Relaxed surfaces of Si4ZrSeHfSbTi (Amm2)

Miller indices refer to the conventional cell with roughly a = 3.6 Å, b = 3.6 Å, c = 47.9 Å. A slab's termination, or an adsorbate's site, needn't be the most stable one. Unless it was free, the lattice is the bulk crystal's, which may come from another functional.

A (001) slab (2 Hf, 2 Sb, 2 Se, 8 Si, 2 Ti and 2 Zr atoms), relaxed in r2SCAN with the first 10 atoms held:
18
Lattice="3.6227 0 0 0 3.627 0 0 0 36.7961" pbc="T T F"
Ti 0 1.814 12.676
Si 1.811 0 13.266
Si 1.811 1.814 14.846
Ti 0 0 15.399
Si 1.811 0 17.414
Si 0 1.814 17.412
Hf 1.811 1.814 19.478
Sb 0 0 20.82
Sb 1.811 1.814 22.693
Hf 0 0 24.026
Se 0 1.814 7.42
Zr 1.811 0 8.551
Si 0 0 10.692
Si 1.811 1.814 10.689
Si 1.811 0 26.103
Si 0 1.814 26.101
Zr 1.811 1.814 28.27
Se 0 0 29.371
